Relaxed crystal structures

CdMn2Cl6 (P-31m), relaxed in r2SCAN+U+rVV10:
{"group": "P-31m", "cell": {"a": 6.473, "c": 5.822}, "sites": [["Cd", "1a", 0, 0, 0], ["Mn", "2c", "1/3", "2/3", 0], ["Cl", "6k", 0.3431, 0, 0.2418]]}

SrMnCl4 (P2/c), relaxed in r2SCAN+U+rVV10:
{"group": "P2/c", "cell": {"a": 6.513, "b": 6.882, "c": 6.824, "beta": 99.96}, "sites": [["Sr", "2e", 0, 0.7685, 0.25], ["Mn", "2f", 0.5, 0.33, 0.25], ["Cl", "4g", 0.2598, 0.4331, 0.4919], ["Cl", "4g", 0.2542, 0.0783, 0.104]]}

LiMnCl3 (R-3), relaxed in r2SCAN+U+rVV10:
{"group": "R-3", "cell": {"a": 6.345, "c": 17.432}, "sites": [["Li", "6c", 0, 0, 0.1485], ["Mn", "6c", 0, 0, 0.3436], ["Cl", "18f", 0.0047, 0.3172, 0.2503]]}

LiMnCl3 (C2/m), relaxed in r2SCAN+U+rVV10:
{"group": "C2/m", "cell": {"a": 6.283, "b": 11.071, "c": 6.265, "beta": 109.19}, "sites": [["Mn", "4g", 0, 0.1629, 0], ["Li", "4h", 0, 0.3375, 0.5], ["Cl", "4i", 0.2437, 0, 0.2455], ["Cl", "8j", 0.2529, 0.3203, 0.2495]]}
